Relaxed structures from a DFT study of W(NtBu)2(NMe2)2 adsorbed on bare Si(100), with buckled dimers (p(2×2))

They can include metastable forms and reference structures, such as a clean host or a free molecule. Learned potentials proposed many of the starting structures, and made any amorphous part.

A slab (C12H62N4Si112W), relaxed in r2SCAN+rVV10 with the first 64 atoms held:
191
Lattice="15.3747 0 0 0 15.3747 0 0 0 33" pbc="T T F"
H 4.983 0.012 5.007
H 6.548 0.012 5.007
H 12.671 0.012 5.007
H 14.235 0.012 5.007
H 1.136 3.827 5
H 2.708 3.827 5
H 8.823 3.827 5
H 10.395 3.827 5
H 4.98 3.861 5
H 6.551 3.861 5
H 12.667 3.861 5
H 14.239 3.861 5
H 1.14 7.676 5.007
H 2.704 7.676 5.007
H 4.983 7.699 5.007
H 6.548 7.699 5.007
H 8.827 7.676 5.007
H 10.391 7.676 5.007
H 12.671 7.699 5.007
H 14.235 7.699 5.007
H 1.136 11.514 5
H 2.708 11.514 5
H 4.98 11.548 5
H 6.551 11.548 5
H 8.823 11.514 5
H 10.395 11.514 5
H 12.667 11.548 5
H 14.239 11.548 5
H 1.14 15.363 5.007
H 2.704 15.363 5.007
H 8.827 15.363 5.007
H 10.391 15.363 5.007
Si 0 0 5.929
Si 3.844 0 5.929
Si 7.687 0 5.929
Si 11.531 0 5.929
Si 0 3.844 5.929
Si 3.844 3.844 5.929
Si 7.687 3.844 5.929
Si 11.531 3.844 5.929
Si 0 7.687 5.929
Si 3.844 7.687 5.929
Si 7.687 7.687 5.929
Si 11.531 7.687 5.929
Si 0 11.531 5.929
Si 3.844 11.531 5.929
Si 7.687 11.531 5.929
Si 11.531 11.531 5.929
Si 0 1.922 7.287
Si 3.844 1.922 7.287
Si 7.687 1.922 7.287
Si 11.531 1.922 7.287
Si 0 5.766 7.287
Si 3.844 5.766 7.287
Si 7.687 5.766 7.287
Si 11.531 5.766 7.287
Si 0 9.609 7.287
Si 3.844 9.609 7.287
Si 7.687 9.609 7.287
Si 11.531 9.609 7.287
Si 0 13.453 7.287
Si 3.844 13.453 7.287
Si 7.687 13.453 7.287
Si 11.531 13.453 7.287
Si 1.925 1.98 8.638
Si 13.448 1.952 8.63
Si 9.608 5.748 8.648
Si 13.447 5.718 8.634
Si 1.929 5.755 8.636
Si 13.449 9.618 8.637
Si 1.927 9.655 8.634
Si 9.61 9.669 8.644
Si 1.93 13.423 8.631
Si 13.448 13.389 8.633
Si 5.764 1.934 8.657
Si 9.614 1.973 8.658
Si 5.761 5.699 8.655
Si 5.765 9.626 8.651
Si 5.759 13.409 8.663
Si 9.612 13.447 8.655
Si 1.95 0.011 9.879
Si 1.925 7.71 9.91
Si 5.764 7.659 9.915
Si 9.603 7.715 9.91
Si 13.448 7.663 9.911
Si 13.44 15.356 9.87
Si 9.629 0.024 9.95
Si 5.75 15.364 9.953
Si 5.754 3.804 10.122
Si 13.428 3.835 10.075
Si 1.938 3.879 10.08
Si 9.601 3.869 10.107
Si 1.942 11.539 10.075
Si 5.766 11.508 10.108
Si 13.444 11.497 10.079
Si 9.607 11.561 10.098
Si 0.005 15.359 11.118
Si -0.001 7.684 11.227
Si 3.841 7.685 11.239
Si 7.686 7.689 11.241
Si 11.525 7.692 11.232
Si 3.818 0.016 11.283
Si 7.692 0.014 11.263
Si 11.574 0.029 11.265
Si 15.372 3.896 11.426
Si 0.007 11.476 11.44
Si 3.824 3.83 11.542
Si 7.681 3.846 11.522
Si 11.524 3.855 11.512
Si 3.84 11.527 11.517
Si 7.692 11.525 11.51
Si 11.534 11.519 11.501
Si 0.045 1.828 12.538
Si 15.369 13.532 12.587
Si 7.765 1.826 12.786
Si 11.459 1.834 12.785
Si 3.955 5.866 12.77
Si 7.582 5.874 12.771
Si 11.625 5.881 12.761
Si 15.265 5.871 12.752
Si 0.106 9.495 12.752
Si 3.736 9.5 12.769
Si 7.789 9.504 12.768
Si 11.409 9.505 12.763
Si 7.594 13.549 12.762
Si 11.575 13.549 12.76
Si 3.93 13.569 12.754
Si 3.729 1.811 12.857
Si 1.924 6.728 13.479
Si 9.603 6.755 13.502
Si 5.764 8.628 13.498
Si 13.443 8.646 13.472
Si 9.58 14.47 13.531
Si 5.758 0.932 13.553
Si 13.537 1.244 13.744
Si 1.893 14.224 13.758
Si 13.55 14.224 13.92
Si 1.697 1.226 14.086
Si 9.611 1.319 14.206
Si 5.767 6.404 14.225
Si 13.449 6.428 14.201
Si 1.914 8.946 14.213
Si 9.603 8.983 14.231
Si 5.772 14.063 14.188
H 12.805 11.716 14.976
H 15.35 3.175 15.075
H 0.516 12.07 15.084
H 2.241 11.75 15.322
H 13.696 3.741 15.407
N 13.951 1.63 15.501
N 1.67 13.774 15.544
N 13.991 14.068 15.635
C 14.463 3.009 15.683
C 1.386 12.333 15.68
W 0.14 0.013 15.832
H 14.28 11.283 15.856
H 11.316 13.687 15.871
C 13.283 11.708 15.961
H 3.71 13.415 16.032
H 12.218 0.577 16.101
H 12.074 2.333 16.196
H 3.192 15.104 16.205
C 2.887 14.066 16.341
C 12.749 1.488 16.357
H 12.698 11.041 16.596
C 13.309 13.119 16.567
H 14.73 3.159 16.731
H 1.209 12.067 16.724
C 11.853 13.541 16.812
N 0.519 0.543 17.434
H 13.043 1.452 17.408
H 11.335 12.759 17.369
H 2.666 13.892 17.394
H 11.794 14.46 17.394
H 15.068 12.815 17.818
H 1.592 2.945 17.913
C 14.023 13.105 17.915
H 2.843 1.704 18.031
H 13.986 14.097 18.37
C 1.971 2.13 18.529
H 13.531 12.399 18.586
C 0.894 1.059 18.73
H 14.631 2.492 18.823
H 2.366 14.899 19.191
C 15.033 1.663 19.405
H 14.253 0.91 19.53
H 2.281 2.533 19.495
C 1.435 15.292 19.598
H 0.709 14.481 19.668
H 15.307 2.041 20.392
H 1.637 0.29 20.603

A slab (C12H62N4Si112W), relaxed in r2SCAN+rVV10 with the first 64 atoms held:
191
Lattice="15.3747 0 0 0 15.3747 0 0 0 33" pbc="T T F"
H 4.983 0.012 5.007
H 6.548 0.012 5.007
H 12.671 0.012 5.007
H 14.235 0.012 5.007
H 1.136 3.827 5
H 2.708 3.827 5
H 8.823 3.827 5
H 10.395 3.827 5
H 4.98 3.861 5
H 6.551 3.861 5
H 12.667 3.861 5
H 14.239 3.861 5
H 1.14 7.676 5.007
H 2.704 7.676 5.007
H 4.983 7.699 5.007
H 6.548 7.699 5.007
H 8.827 7.676 5.007
H 10.391 7.676 5.007
H 12.671 7.699 5.007
H 14.235 7.699 5.007
H 1.136 11.514 5
H 2.708 11.514 5
H 4.98 11.548 5
H 6.551 11.548 5
H 8.823 11.514 5
H 10.395 11.514 5
H 12.667 11.548 5
H 14.239 11.548 5
H 1.14 15.363 5.007
H 2.704 15.363 5.007
H 8.827 15.363 5.007
H 10.391 15.363 5.007
Si 0 0 5.929
Si 3.844 0 5.929
Si 7.687 0 5.929
Si 11.531 0 5.929
Si 0 3.844 5.929
Si 3.844 3.844 5.929
Si 7.687 3.844 5.929
Si 11.531 3.844 5.929
Si 0 7.687 5.929
Si 3.844 7.687 5.929
Si 7.687 7.687 5.929
Si 11.531 7.687 5.929
Si 0 11.531 5.929
Si 3.844 11.531 5.929
Si 7.687 11.531 5.929
Si 11.531 11.531 5.929
Si 0 1.922 7.287
Si 3.844 1.922 7.287
Si 7.687 1.922 7.287
Si 11.531 1.922 7.287
Si 0 5.766 7.287
Si 3.844 5.766 7.287
Si 7.687 5.766 7.287
Si 11.531 5.766 7.287
Si 0 9.609 7.287
Si 3.844 9.609 7.287
Si 7.687 9.609 7.287
Si 11.531 9.609 7.287
Si 0 13.453 7.287
Si 3.844 13.453 7.287
Si 7.687 13.453 7.287
Si 11.531 13.453 7.287
Si 5.769 1.933 8.637
Si 1.914 1.96 8.634
Si 9.61 1.974 8.646
Si 1.915 5.725 8.629
Si 5.772 5.7 8.631
Si 5.77 9.647 8.627
Si 1.919 9.663 8.637
Si 1.917 13.445 8.634
Si 5.775 13.412 8.634
Si 13.45 13.404 8.644
Si 13.455 1.946 8.655
Si 13.459 5.722 8.665
Si 9.608 5.759 8.659
Si 13.456 9.618 8.661
Si 9.607 9.665 8.657
Si 9.605 13.428 8.658
Si 1.921 0.018 9.917
Si 9.613 0.021 9.917
Si 1.913 7.689 9.873
Si 5.797 7.674 9.854
Si 9.608 7.72 9.948
Si 5.774 15.355 9.913
Si 13.452 15.354 9.919
Si 13.482 7.668 9.968
Si 1.893 3.842 10.073
Si 5.768 3.811 10.082
Si 13.459 3.829 10.119
Si 9.619 3.869 10.098
Si 5.794 11.529 10.073
Si 9.591 11.545 10.128
Si 13.431 11.512 10.092
Si 1.903 11.566 10.071
Si 3.867 7.656 11.105
Si 0.001 0.005 11.241
Si 11.532 0.003 11.244
Si 7.657 7.734 11.247
Si 3.85 15.371 11.227
Si 7.692 15.368 11.239
Si 0.057 7.673 11.286
Si 11.538 7.698 11.286
Si 3.821 3.777 11.438
Si 3.849 11.592 11.413
Si 7.687 3.811 11.491
Si 11.532 3.841 11.524
Si 0.008 3.851 11.536
Si 11.523 11.541 11.523
Si 15.357 11.571 11.476
Si 7.667 11.513 11.556
Si 3.887 9.516 12.5
Si 3.86 5.836 12.576
Si 7.692 5.868 12.696
Si 0.024 9.566 12.742
Si 3.949 13.562 12.742
Si 0.099 1.814 12.77
Si 3.738 1.799 12.759
Si 7.797 1.803 12.768
Si 11.426 1.815 12.774
Si 11.652 5.86 12.798
Si 15.349 5.88 12.828
Si 7.706 9.469 12.847
Si 11.418 9.528 12.803
Si 7.581 13.559 12.774
Si 11.625 13.566 12.772
Si 15.247 13.564 12.764
Si 5.767 0.934 13.485
Si 13.449 0.94 13.501
Si 9.662 6.8 13.523
Si 13.427 8.624 13.545
Si 1.911 14.409 13.463
Si 9.602 14.438 13.504
Si 2.049 8.928 13.786
Si 2.02 6.548 13.854
Si 5.723 6.458 13.864
Si 5.627 8.883 13.927
Si 1.921 1.25 14.21
Si 9.608 1.29 14.231
Si 13.484 6.396 14.234
Si 9.585 9.008 14.245
Si 5.755 14.084 14.219
Si 13.441 14.09 14.229
H 6.574 3.922 14.902
H 3.775 4.55 14.923
H 4.031 10.85 14.936
H 2.395 11.547 14.997
H 2.109 4.082 15.316
N 2.482 9.467 15.471
C 3.082 10.831 15.467
C 2.947 4.728 15.604
H 8.254 5.625 15.639
N 2.525 6.151 15.574
N 5.518 6.277 15.622
W 4.342 7.849 15.812
H 5.291 3.459 16.034
C 6.27 3.932 15.954
H 0.545 8.835 16.128
H 0.853 10.546 16.291
C 1.315 9.559 16.385
H 6.989 3.318 16.5
C 6.28 5.362 16.506
H 0.721 5.482 16.476
H 3.26 11.142 16.494
H 3.253 4.452 16.613
C 7.738 5.837 16.578
C 1.481 6.257 16.619
H 0.988 7.217 16.592
H 7.793 6.909 16.761
N 4.847 8.654 17.263
H 5.596 11.21 17.264
H 8.27 5.308 17.372
H 7.402 9.345 17.434
H 1.633 9.416 17.421
H 1.94 6.121 17.602
H 4.625 5.119 17.903
C 5.682 5.386 17.911
C 5.229 10.856 18.228
H 5.776 6.379 18.347
H 4.172 11.107 18.323
C 6.955 9.064 18.389
C 5.45 9.348 18.379
H 6.209 4.674 18.55
H 7.155 8.008 18.57
H 5.771 11.381 19.017
H 7.431 9.643 19.182
C 4.794 8.858 19.674
H 3.72 9.052 19.653
H 4.95 7.788 19.813
H 5.225 9.384 20.527

A slab (C12H62N4Si112W, net moment 2 μB), relaxed in r2SCAN+rVV10 with the first 64 atoms held:
191
Lattice="15.3747 0 0 0 15.3747 0 0 0 33" pbc="T T F"
H 4.983 0.012 5.007
H 6.548 0.012 5.007
H 12.671 0.012 5.007
H 14.235 0.012 5.007
H 1.136 3.827 5
H 2.708 3.827 5
H 8.823 3.827 5
H 10.395 3.827 5
H 4.98 3.861 5
H 6.551 3.861 5
H 12.667 3.861 5
H 14.239 3.861 5
H 1.14 7.676 5.007
H 2.704 7.676 5.007
H 4.983 7.699 5.007
H 6.548 7.699 5.007
H 8.827 7.676 5.007
H 10.391 7.676 5.007
H 12.671 7.699 5.007
H 14.235 7.699 5.007
H 1.136 11.514 5
H 2.708 11.514 5
H 4.98 11.548 5
H 6.551 11.548 5
H 8.823 11.514 5
H 10.395 11.514 5
H 12.667 11.548 5
H 14.239 11.548 5
H 1.14 15.363 5.007
H 2.704 15.363 5.007
H 8.827 15.363 5.007
H 10.391 15.363 5.007
Si 0 0 5.929
Si 3.844 0 5.929
Si 7.687 0 5.929
Si 11.531 0 5.929
Si 0 3.844 5.929
Si 3.844 3.844 5.929
Si 7.687 3.844 5.929
Si 11.531 3.844 5.929
Si 0 7.687 5.929
Si 3.844 7.687 5.929
Si 7.687 7.687 5.929
Si 11.531 7.687 5.929
Si 0 11.531 5.929
Si 3.844 11.531 5.929
Si 7.687 11.531 5.929
Si 11.531 11.531 5.929
Si 0 1.922 7.287
Si 3.844 1.922 7.287
Si 7.687 1.922 7.287
Si 11.531 1.922 7.287
Si 0 5.766 7.287
Si 3.844 5.766 7.287
Si 7.687 5.766 7.287
Si 11.531 5.766 7.287
Si 0 9.609 7.287
Si 3.844 9.609 7.287
Si 7.687 9.609 7.287
Si 11.531 9.609 7.287
Si 0 13.453 7.287
Si 3.844 13.453 7.287
Si 7.687 13.453 7.287
Si 11.531 13.453 7.287
Si 1.925 1.985 8.637
Si 13.448 1.954 8.632
Si 13.447 5.724 8.636
Si 1.929 5.759 8.636
Si 9.608 5.752 8.647
Si 5.765 9.621 8.648
Si 13.449 9.616 8.637
Si 1.928 9.651 8.637
Si 9.611 9.664 8.647
Si 1.931 13.422 8.634
Si 13.447 13.385 8.632
Si 5.763 1.938 8.655
Si 9.615 1.978 8.655
Si 5.761 5.706 8.656
Si 5.759 13.403 8.659
Si 9.613 13.442 8.653
Si 1.947 0.017 9.876
Si 9.634 0.025 9.938
Si 1.925 7.708 9.918
Si 5.765 7.662 9.923
Si 9.605 7.712 9.918
Si 13.45 7.667 9.919
Si 5.75 15.361 9.942
Si 13.44 15.353 9.864
Si 5.754 3.808 10.121
Si 13.429 3.838 10.077
Si 1.936 3.882 10.078
Si 9.602 3.872 10.104
Si 1.943 11.537 10.077
Si 5.768 11.503 10.102
Si 13.447 11.495 10.079
Si 9.611 11.559 10.099
Si 0.002 15.354 11.119
Si 7.695 0.009 11.243
Si 0 7.686 11.235
Si 3.842 7.684 11.245
Si 7.687 7.688 11.245
Si 11.527 7.695 11.237
Si 3.817 0.008 11.28
Si 11.574 0.029 11.264
Si 15.373 3.904 11.429
Si 0.007 11.473 11.442
Si 3.822 3.841 11.54
Si 7.682 3.856 11.518
Si 11.521 3.864 11.513
Si 3.848 11.512 11.512
Si 7.692 11.513 11.506
Si 11.539 11.517 11.504
Si 0.035 1.831 12.531
Si 15.36 13.528 12.589
Si 7.603 13.545 12.746
Si 3.715 1.82 12.849
Si 7.768 1.825 12.766
Si 11.451 1.838 12.779
Si 3.951 5.872 12.773
Si 7.584 5.879 12.775
Si 11.624 5.887 12.764
Si 15.267 5.876 12.757
Si 0.109 9.495 12.756
Si 3.74 9.494 12.772
Si 7.79 9.499 12.773
Si 11.414 9.504 12.766
Si 11.596 13.55 12.765
Si 3.927 13.553 12.752
Si 5.755 0.921 13.541
Si 1.922 6.729 13.484
Si 9.604 6.756 13.503
Si 5.766 8.628 13.5
Si 13.448 8.65 13.47
Si 9.591 14.478 13.51
Si 13.529 1.257 13.751
Si 1.892 14.216 13.756
Si 13.561 14.232 13.942
Si 1.714 1.197 14.05
Si 9.601 1.32 14.202
Si 5.767 6.404 14.226
Si 13.449 6.434 14.202
Si 1.917 8.949 14.217
Si 9.607 8.983 14.232
Si 5.78 14.061 14.164
H 12.817 11.71 15
H 15.353 3.197 15.06
H 0.488 12.115 15.148
H 13.704 3.78 15.385
H 2.215 11.781 15.365
N 13.943 1.668 15.507
N 1.664 13.817 15.553
N 13.972 14.087 15.648
C 14.465 3.046 15.671
C 1.37 12.381 15.724
W 0.123 0.072 15.867
H 14.277 11.29 15.91
H 11.303 13.68 15.862
C 13.279 11.717 15.993
H 3.704 13.456 16.033
H 12.216 0.62 16.13
H 12.062 2.381 16.177
H 3.198 15.152 16.173
C 2.888 14.119 16.333
C 12.739 1.542 16.363
H 12.684 11.055 16.626
C 13.292 13.136 16.579
H 14.734 3.207 16.716
H 1.206 12.14 16.775
C 11.832 13.553 16.809
H 13.031 1.537 17.415
H 11.312 12.779 17.377
H 2.676 13.971 17.393
H 11.766 14.482 17.373
N 0.53 0.594 17.463
H 15.043 12.86 17.849
C 13.994 13.143 17.934
H 1.712 2.924 17.976
H 2.899 1.624 18.133
H 13.945 14.14 18.376
C 2.034 2.093 18.604
H 13.502 12.441 18.61
C 0.901 1.077 18.773
H 14.711 2.59 18.833
H 2.265 14.823 19.243
C 15.056 1.74 19.422
H 14.236 1.027 19.524
H 2.335 2.483 19.578
C 1.36 15.278 19.645
H 0.583 14.516 19.712
H 15.324 2.101 20.416
H 1.582 0.264 20.651

A slab (C12H62N4Si112W, net moment 2 μB), relaxed in r2SCAN+rVV10 with the first 64 atoms held:
191
Lattice="15.3747 0 0 0 15.3747 0 0 0 33" pbc="T T F"
H 4.983 0.012 5.007
H 6.548 0.012 5.007
H 12.671 0.012 5.007
H 14.235 0.012 5.007
H 1.136 3.827 5
H 2.708 3.827 5
H 8.823 3.827 5
H 10.395 3.827 5
H 4.98 3.861 5
H 6.551 3.861 5
H 12.667 3.861 5
H 14.239 3.861 5
H 1.14 7.676 5.007
H 2.704 7.676 5.007
H 4.983 7.699 5.007
H 6.548 7.699 5.007
H 8.827 7.676 5.007
H 10.391 7.676 5.007
H 12.671 7.699 5.007
H 14.235 7.699 5.007
H 1.136 11.514 5
H 2.708 11.514 5
H 4.98 11.548 5
H 6.551 11.548 5
H 8.823 11.514 5
H 10.395 11.514 5
H 12.667 11.548 5
H 14.239 11.548 5
H 1.14 15.363 5.007
H 2.704 15.363 5.007
H 8.827 15.363 5.007
H 10.391 15.363 5.007
Si 0 0 5.929
Si 3.844 0 5.929
Si 7.687 0 5.929
Si 11.531 0 5.929
Si 0 3.844 5.929
Si 3.844 3.844 5.929
Si 7.687 3.844 5.929
Si 11.531 3.844 5.929
Si 0 7.687 5.929
Si 3.844 7.687 5.929
Si 7.687 7.687 5.929
Si 11.531 7.687 5.929
Si 0 11.531 5.929
Si 3.844 11.531 5.929
Si 7.687 11.531 5.929
Si 11.531 11.531 5.929
Si 0 1.922 7.287
Si 3.844 1.922 7.287
Si 7.687 1.922 7.287
Si 11.531 1.922 7.287
Si 0 5.766 7.287
Si 3.844 5.766 7.287
Si 7.687 5.766 7.287
Si 11.531 5.766 7.287
Si 0 9.609 7.287
Si 3.844 9.609 7.287
Si 7.687 9.609 7.287
Si 11.531 9.609 7.287
Si 0 13.453 7.287
Si 3.844 13.453 7.287
Si 7.687 13.453 7.287
Si 11.531 13.453 7.287
Si 5.769 1.931 8.639
Si 1.915 1.96 8.636
Si 9.612 1.969 8.646
Si 1.914 5.724 8.63
Si 5.772 5.698 8.632
Si 5.771 9.647 8.63
Si 1.919 9.667 8.634
Si 1.917 13.448 8.634
Si 5.774 13.414 8.635
Si 13.449 13.409 8.645
Si 13.455 1.943 8.653
Si 13.458 5.714 8.661
Si 9.607 5.756 8.659
Si 13.455 9.621 8.659
Si 9.607 9.668 8.655
Si 9.605 13.429 8.657
Si 1.918 0.019 9.922
Si 9.61 0.018 9.923
Si 1.913 7.693 9.867
Si 5.794 7.67 9.856
Si 9.599 7.722 9.941
Si 5.77 15.356 9.919
Si 13.449 15.358 9.924
Si 13.476 7.664 9.955
Si 1.899 3.843 10.078
Si 5.768 3.81 10.082
Si 13.461 3.825 10.118
Si 9.621 3.864 10.096
Si 5.791 11.53 10.075
Si 9.589 11.545 10.127
Si 13.43 11.515 10.091
Si 1.907 11.567 10.067
Si 3.861 7.654 11.109
Si 3.846 -0.001 11.232
Si 11.529 0.002 11.247
Si 15.372 0.008 11.243
Si 7.688 15.367 11.243
Si 0.051 7.667 11.276
Si 7.654 7.732 11.255
Si 11.533 7.694 11.273
Si 3.827 3.784 11.447
Si 3.848 11.598 11.416
Si 0.008 3.842 11.535
Si 7.692 3.805 11.486
Si 11.536 3.831 11.522
Si 11.52 11.547 11.522
Si 15.36 11.58 11.473
Si 7.667 11.516 11.559
Si 3.878 9.518 12.501
Si 3.881 5.843 12.591
Si 7.687 5.854 12.697
Si 0.019 9.568 12.732
Si 3.951 13.565 12.748
Si 0.098 1.81 12.775
Si 3.74 1.802 12.761
Si 7.794 1.801 12.77
Si 11.427 1.81 12.777
Si 11.66 5.854 12.794
Si 15.357 5.875 12.82
Si 11.399 9.529 12.799
Si 7.58 13.561 12.776
Si 11.625 13.569 12.775
Si 15.255 13.57 12.765
Si 7.687 9.473 12.851
Si 5.765 0.937 13.486
Si 13.45 0.941 13.504
Si 9.661 6.796 13.51
Si 13.414 8.611 13.528
Si 1.918 14.413 13.466
Si 9.601 14.437 13.503
Si 2.031 8.929 13.783
Si 2.024 6.54 13.862
Si 5.743 6.488 13.887
Si 5.611 8.895 13.948
Si 1.924 1.253 14.21
Si 9.606 1.289 14.231
Si 13.489 6.394 14.218
Si 9.574 9.001 14.24
Si 5.757 14.086 14.223
Si 13.445 14.088 14.229
H 6.573 3.944 14.923
H 3.989 10.89 14.893
H 3.795 4.58 14.987
H 2.345 11.567 14.98
H 2.122 4.071 15.303
C 3.049 10.862 15.441
N 2.468 9.491 15.459
C 2.934 4.732 15.631
N 2.487 6.146 15.592
N 5.517 6.314 15.617
H 8.239 5.673 15.666
W 4.29 7.892 15.861
H 5.28 3.487 16.044
C 6.258 3.962 15.972
H 0.552 8.833 16.143
H 0.843 10.547 16.317
C 1.317 9.564 16.394
H 6.971 3.351 16.53
H 0.692 5.412 16.458
C 6.26 5.396 16.515
H 0.849 7.16 16.501
H 3.244 11.178 16.463
C 7.718 5.866 16.607
C 1.4 6.236 16.593
H 3.201 4.454 16.65
H 7.771 6.935 16.809
N 4.816 8.726 17.283
H 5.57 11.274 17.285
H 8.249 5.323 17.392
H 1.653 9.412 17.422
H 7.374 9.409 17.451
H 1.825 6.17 17.599
H 4.588 5.16 17.893
C 5.646 5.425 17.913
C 5.199 10.921 18.248
H 5.736 6.419 18.346
H 4.14 11.166 18.335
C 6.928 9.127 18.407
C 5.424 9.413 18.4
H 6.161 4.715 18.563
H 7.127 8.071 18.586
H 5.733 11.448 19.04
H 7.407 9.705 19.199
C 4.771 8.919 19.694
H 3.697 9.114 19.678
H 4.926 7.848 19.828
H 5.204 9.441 20.549

The free adsorbate (C12H30N4W), relaxed in r2SCAN+rVV10:
47
C12H30N4W
W 0.227 0.195 -0.705
C -3.336 -1.31 0.142
C -1.936 -1.934 0.194
C -1.926 -3.26 -0.575
C -1.526 -2.175 1.65
N -1.01 -1.036 -0.436
H -3.632 -1.131 -0.893
H -3.341 -0.356 0.671
H -4.07 -1.974 0.605
H -0.928 -3.701 -0.553
H -2.629 -3.968 -0.131
H -2.207 -3.096 -1.616
H -1.524 -1.232 2.199
H -0.522 -2.599 1.692
H -2.219 -2.863 2.14
C 1.721 0.033 2.838
C 1.24 1.281 2.091
C -0.022 1.84 2.757
C 2.344 2.346 2.094
N 0.944 0.937 0.728
H 0.94 -0.729 2.837
H 2.605 -0.381 2.35
H 1.973 0.276 3.873
H -0.378 2.717 2.214
H -0.813 1.089 2.749
H 0.181 2.126 3.791
H 3.243 1.962 1.611
H 2.596 2.636 3.117
H 2.014 3.235 1.553
C 3.069 -0.24 -1.653
N 1.684 -0.668 -1.702
C 1.505 -1.811 -2.576
H 3.188 0.592 -0.963
H 3.718 -1.063 -1.322
H 3.42 0.077 -2.644
H 0.468 -2.142 -2.567
H 2.14 -2.649 -2.256
H 1.782 -1.565 -3.61
C -1.74 1.448 -2.632
N -0.621 1.642 -1.729
C -0.204 3.03 -1.684
H -2.061 0.408 -2.626
H -1.469 1.722 -3.661
H -2.592 2.077 -2.336
H -1.041 3.677 -1.384
H 0.139 3.373 -2.669
H 0.608 3.163 -0.972
